Relaxed structures: Fm-3m RbCl(110) on R-3 CaPtF6(01-12)

4 cells of RbCl(110) on 4 of CaPtF6(01-12), with [1-1-2] along [20-2-1]; the film is strained by +1.3% and −4.9% in the plane and +2.0% along its normal. The learned potential PET-MAD placed the film on the substrate, for up to three pairs of terminations. DFT then relaxed up to 6 Å on each side of the interface, with the rest of the substrate held and the rest of the film rigid, and the same atoms of each slab alone.

The interface (20 Ca, 32 Cl, 120 F, 20 Pt and 32 Rb atoms), relaxed in r2SCAN+rVV10:
224
Lattice="5.0675 5.7775 0 -10.1351 11.555 0 0 0 50.4" pbc="T T F"
F -1.604 5.995 7.042
F 3.464 5.995 7.042
F -6.671 11.773 7.042
F -1.604 11.773 7.042
F -3.183 3.914 8.059
F 1.885 3.914 8.059
F -4.002 6.587 8.111
F 1.065 6.587 8.111
F -8.251 9.692 8.059
F -3.183 9.692 8.059
F -9.07 12.364 8.111
F -4.002 12.364 8.111
Pt -2.443 5.602 8.706
Pt 2.625 5.602 8.706
Pt -7.51 11.379 8.706
Pt -2.443 11.379 8.706
Ca 0.141 2.684 8.834
Ca -4.927 8.461 8.834
Ca 0.141 8.461 8.834
Ca -4.927 14.239 8.834
F -0.885 4.605 9.288
F -1.72 7.287 9.349
F 3.348 7.287 9.349
F -5.953 10.383 9.288
F -0.885 10.383 9.288
F -6.787 13.065 9.349
F -1.72 13.065 9.349
F -5.953 16.16 9.288
F -3.285 5.184 10.445
F 1.782 5.184 10.445
F -8.353 10.961 10.445
F -3.285 10.961 10.445
F 0.885 2.327 10.868
F -4.182 8.105 10.868
F 0.885 8.105 10.868
F -4.182 13.882 10.868
F -1.546 2.965 11.9
F -0.709 6.08 11.94
F 4.359 6.08 11.94
F -6.614 8.743 11.9
F -1.546 8.743 11.9
F -5.777 11.858 11.94
F -0.709 11.858 11.94
F -6.614 14.52 11.9
Pt 0 1.999 12.567
Ca -2.534 4.888 12.567
Ca 2.534 4.888 12.567
Pt -5.067 7.776 12.567
Pt 0 7.776 12.567
Ca -7.601 10.665 12.567
Ca -2.534 10.665 12.567
Pt -5.068 13.554 12.567
F 0.708 3.704 13.185
F -3.504 6.822 13.226
F 1.564 6.822 13.226
F -4.359 9.482 13.185
F 0.708 9.482 13.185
F -8.571 12.599 13.226
F -3.504 12.599 13.226
F -4.359 15.259 13.185
F -0.856 1.666 14.284
F -5.923 7.443 14.284
F -0.856 7.443 14.284
F -5.923 13.22 14.284
F -1.678 4.555 14.634
F 3.389 4.555 14.634
F -6.746 10.332 14.634
F -1.678 10.332 14.634
F 1.825 2.516 15.732
F -4.098 5.176 15.691
F 0.97 5.176 15.691
F -3.242 8.294 15.732
F 1.825 8.294 15.732
F -9.165 10.954 15.691
F -4.098 10.954 15.691
F -3.242 14.071 15.732
Ca 0 1.333 16.351
Pt -2.534 4.221 16.351
Pt 2.534 4.221 16.351
Ca -5.068 7.11 16.351
Ca 0 7.11 16.351
Pt -7.601 9.999 16.351
Pt -2.534 9.999 16.351
Ca -5.067 12.888 16.351
F -0.97 3.267 17.01
F -1.825 5.926 16.97
F 3.242 5.926 16.97
F -6.037 9.044 17.01
F -0.97 9.044 17.01
F -6.893 11.704 16.97
F -1.825 11.704 16.97
F -6.037 14.822 17.01
F -3.39 3.888 18.068
F 1.678 3.888 18.068
F -8.457 9.665 18.068
F -3.39 9.665 18.068
F 0.856 1 18.418
F -4.212 6.777 18.418
F 0.856 6.777 18.418
F -4.212 12.555 18.418
F -0.708 4.739 19.517
F -1.564 7.398 19.476
F 3.504 7.398 19.476
F -5.776 10.516 19.517
F -0.708 10.516 19.517
F -6.631 13.176 19.476
F -1.564 13.176 19.476
F -5.776 16.294 19.517
Pt 0.002 0.668 20.135
Ca -2.531 3.548 20.14
Ca 2.534 3.553 20.116
Pt -5.07 6.439 20.122
Pt -0.002 6.436 20.124
Ca -7.599 9.338 20.131
Ca -2.546 9.335 20.1
Pt -5.067 12.221 20.134
F -4.352 8.129 20.724
F 0.72 8.127 20.737
F -4.33 13.907 20.74
F 0.704 2.368 20.756
F -3.519 5.477 20.781
F 1.561 5.482 20.754
F -8.569 11.284 20.785
F -3.524 11.264 20.835
F -0.852 6.037 21.825
F -0.844 11.873 21.833
F 4.291 6.156 21.891
F -5.857 11.909 21.873
F -1.783 8.717 22.076
F -6.65 9.145 22.137
F -6.573 14.819 22.073
F -1.876 3.164 22.287
F -4.142 9.383 23.165
F 1.215 3.976 23.329
F 0.758 9.468 23.327
F -8.075 12.934 23.294
F -3.041 13.02 23.289
F 1.653 6.797 23.393
F -3.817 15.677 23.398
F -3.134 6.698 23.536
Pt -2.546 8.523 23.85
Ca -4.608 11.543 23.775
Ca -0.221 5.61 23.938
Pt -7.333 8.885 23.946
Ca -0.085 11.485 23.925
Ca -9.855 11.813 23.94
Pt -7.295 14.603 23.866
Pt 2.312 8.518 23.981
F -2.041 10.386 24.043
F -5.72 13.59 24.405
F 3.604 4.73 24.464
F -0.937 7.676 24.546
F -5.801 7.807 24.466
F -2.115 4.467 24.603
F -6.507 10.532 24.579
F -1.156 1.859 24.659
F 2.121 2.906 25.643
F 1.531 8.13 25.707
F -3.197 8.269 25.651
F -2.92 14.426 25.74
Cl -3.876 11.338 26.331
Cl -0.453 10.997 26.53
Cl 0.025 5.184 26.636
Cl -9.221 11.722 26.638
Rb 2.931 5.809 26.98
Rb -5.439 8.571 27.09
Rb -6.337 12.918 27.101
Rb -2.789 4.466 27.429
Rb -1.027 7.986 27.794
Rb 0.281 2.915 29.243
Rb -2.315 11.444 29.248
Cl -3.876 6.75 29.314
Cl 2.135 7.828 29.311
Rb -8.7 10.063 29.341
Cl -6.725 15.139 29.317
Cl -5.61 10.781 29.437
Rb -3.542 4.313 31.626
Cl -0.374 5.035 31.626
Rb 2.793 5.757 31.626
Rb -4.809 8.646 31.626
Cl -1.641 9.368 31.626
Cl -9.243 12.257 31.626
Rb -6.075 12.979 31.626
Cl -2.908 13.702 31.626
Rb 0.259 2.869 33.989
Cl -4.175 6.48 33.989
Rb -1.008 7.202 33.989
Cl 2.159 7.924 33.989
Rb -8.609 10.091 33.989
Cl -5.442 10.813 33.989
Rb -2.275 11.535 33.989
Cl -6.709 15.146 33.989
Rb -3.542 4.313 36.351
Cl -0.374 5.035 36.351
Rb 2.793 5.757 36.351
Rb -4.809 8.646 36.351
Cl -1.641 9.368 36.351
Cl -9.243 12.257 36.351
Rb -6.075 12.979 36.351
Cl -2.908 13.702 36.351
Rb 0.259 2.869 38.714
Cl -4.175 6.48 38.714
Rb -1.008 7.202 38.714
Cl 2.159 7.924 38.714
Rb -8.609 10.091 38.714
Cl -5.442 10.813 38.714
Rb -2.275 11.535 38.714
Cl -6.709 15.146 38.714
Rb -3.533 4.316 41.099
Cl -0.367 5.038 41.125
Rb 2.801 5.76 41.099
Rb -4.8 8.649 41.099
Cl -1.634 9.372 41.125
Cl -9.236 12.26 41.125
Rb -6.067 12.982 41.099
Cl -2.901 13.705 41.125
Rb 0.259 2.866 43.373
Cl -4.175 6.481 43.38
Rb -1.008 7.199 43.373
Cl 2.16 7.925 43.38
Rb -8.609 10.088 43.373
Cl -5.441 10.814 43.38
Rb -2.275 11.533 43.373
Cl -6.708 15.147 43.38

The strained slab of Fm-3m RbCl(110) alone (32 Cl and 32 Rb atoms), relaxed in r2SCAN+rVV10:
64
Lattice="5.0675 5.7775 0 -10.1351 11.555 0 0 0 30.24" pbc="T T F"
Rb -3.41 3.925 6.933
Cl -0.242 4.644 6.906
Rb 2.923 5.369 6.932
Rb -4.678 8.262 6.932
Cl -1.506 8.976 6.904
Cl -9.108 11.867 6.904
Rb -5.942 12.594 6.93
Cl -2.773 13.309 6.905
Rb 0.398 2.477 9.184
Cl -4.04 6.097 9.182
Rb -0.872 6.811 9.184
Cl 2.294 7.538 9.184
Rb -8.472 9.702 9.183
Cl -5.307 10.43 9.181
Rb -2.138 11.142 9.185
Cl -6.573 14.764 9.182
Rb -3.405 3.926 11.582
Cl -0.238 4.649 11.582
Rb 2.929 5.371 11.582
Rb -4.672 8.259 11.582
Cl -1.505 8.982 11.582
Cl -9.106 11.87 11.582
Rb -5.939 12.593 11.582
Cl -2.772 13.315 11.582
Rb 0.395 2.482 13.945
Cl -4.039 6.093 13.945
Rb -0.872 6.815 13.945
Cl 2.296 7.537 13.945
Rb -8.473 9.704 13.945
Cl -5.306 10.426 13.945
Rb -2.138 11.148 13.945
Cl -6.573 14.759 13.945
Rb -3.405 3.926 16.307
Cl -0.238 4.649 16.307
Rb 2.929 5.371 16.307
Rb -4.672 8.259 16.307
Cl -1.505 8.982 16.307
Cl -9.106 11.87 16.307
Rb -5.939 12.593 16.307
Cl -2.772 13.315 16.307
Rb 0.395 2.482 18.67
Cl -4.039 6.093 18.67
Rb -0.872 6.815 18.67
Cl 2.296 7.537 18.67
Rb -8.473 9.704 18.67
Cl -5.306 10.426 18.67
Rb -2.138 11.148 18.67
Cl -6.573 14.759 18.67
Rb -3.397 3.929 21.055
Cl -0.231 4.652 21.081
Rb 2.938 5.373 21.055
Rb -4.664 8.262 21.055
Cl -1.498 8.985 21.081
Cl -9.099 11.873 21.081
Rb -5.931 12.595 21.055
Cl -2.765 13.318 21.081
Rb 0.395 2.48 23.329
Cl -4.038 6.094 23.336
Rb -0.872 6.813 23.329
Cl 2.296 7.539 23.336
Rb -8.473 9.701 23.329
Cl -5.305 10.428 23.336
Rb -2.138 11.146 23.329
Cl -6.572 14.761 23.336
